Relaxed structures: P63/mmc Er(0001) on P63/mmc Lu(0001)

1 cell of Er(0001) on 1 of Lu(0001), with [1-210] along [11-20]; the film is strained by −1.9% and −1.9% in the plane and +1.7% along its normal. The learned potential PET-MAD placed the film on the substrate, for up to three pairs of terminations. DFT then relaxed up to 6 Å on each side of the interface, with the rest of the substrate held and the rest of the film rigid, and the same atoms of each slab alone.

The interface (Er5Lu5), relaxed in r2SCAN+rVV10:
10
Lattice="3.4998 0 0 -1.7499 3.0309 0 0 0 38.4" pbc="T T F"
Lu 1.747 1 6.612
Lu -0.003 2.021 9.238
Lu 1.75 1.01 11.952
Lu 0.006 2.021 14.688
Lu 1.754 1.013 17.41
Er 0.008 2.023 20.166
Er 1.753 1.015 22.962
Er 0.004 2.025 25.744
Er 1.756 1.013 28.68
Er 0.016 2.019 31.497

The strained slab of P63/mmc Er(0001) alone (Er5), relaxed in r2SCAN+rVV10:
5
Lattice="3.4998 0 0 -1.7499 3.0309 0 0 0 25.6" pbc="T T F"
Er -0.028 2.037 7.243
Er 1.758 1.008 9.995
Er 0.008 2.021 12.803
Er 1.759 1.01 15.739
Er 0.019 2.015 18.556
